Relaxed point defects in YScSe2 (R-3m)

Each is one defect in a periodic cell, named by the atoms that it adds and removes. Nearby atoms may have rearranged, and its site needn't be the most stable one. Unless it was free, the lattice is the bulk crystal's, which may come from another functional.

One Sc vacancy (Sc11Se24Y12), relaxed in r2SCAN+rVV10:
47
Lattice="-7.9045 2.2818 -6.4651 -1.9761 -7.9864 -6.4651 9.8806 -21.6773 12.9302" pbc="T T T"
Sc -7.916 -6.826 -9.698
Se -5.928 -12.559 -8.182
Se -5.932 -5.707 -8.176
Se -7.908 -2.283 -8.176
Y -3.962 -11.384 -6.468
Y -5.911 -8.008 -6.468
Y -3.969 -4.543 -6.462
Y -5.919 -1.166 -6.462
Se -1.972 -10.267 -4.754
Se -3.949 -6.843 -4.754
Se -3.957 -13.69 -4.744
Se -5.93 -3.424 -4.727
Sc -1.979 -19.39 -3.233
Sc -1.982 -12.582 -3.236
Sc -3.955 -9.129 -3.22
Sc -1.965 -5.724 -3.233
Sc -3.952 -2.282 -3.233
Se 0.007 -18.253 -1.712
Se -1.988 -14.839 -1.725
Se -0.008 -11.404 -1.717
Se -1.976 -7.986 -1.705
Se -1.974 -1.14 -1.738
Y -0.012 -20.543 -0.002
Y 1.985 -17.122 0.023
Y 0.012 -13.684 0.002
Y -1.979 -10.256 0.023
Y -0.01 -6.851 0.039
Se 1.976 -26.241 1.705
Se 1.988 -19.388 1.725
Se -0.007 -15.975 1.712
Se 1.983 -12.546 1.729
Se -0.002 -9.132 1.721
Sc 3.955 -25.098 3.22
Sc 1.982 -21.645 3.236
Sc 1.979 -14.837 3.233
Sc 1.946 -7.975 3.229
Se 5.922 -23.963 4.736
Se 3.957 -20.537 4.744
Se 1.978 -17.109 4.744
Se 3.957 -13.686 4.753
Y 1.986 -19.39 6.426
Y 5.919 -19.387 6.442
Y 3.955 -15.985 6.442
Se 7.912 -25.105 8.182
Se 5.928 -21.668 8.182
Se 5.923 -14.837 8.177
Sc 7.935 -20.548 9.701
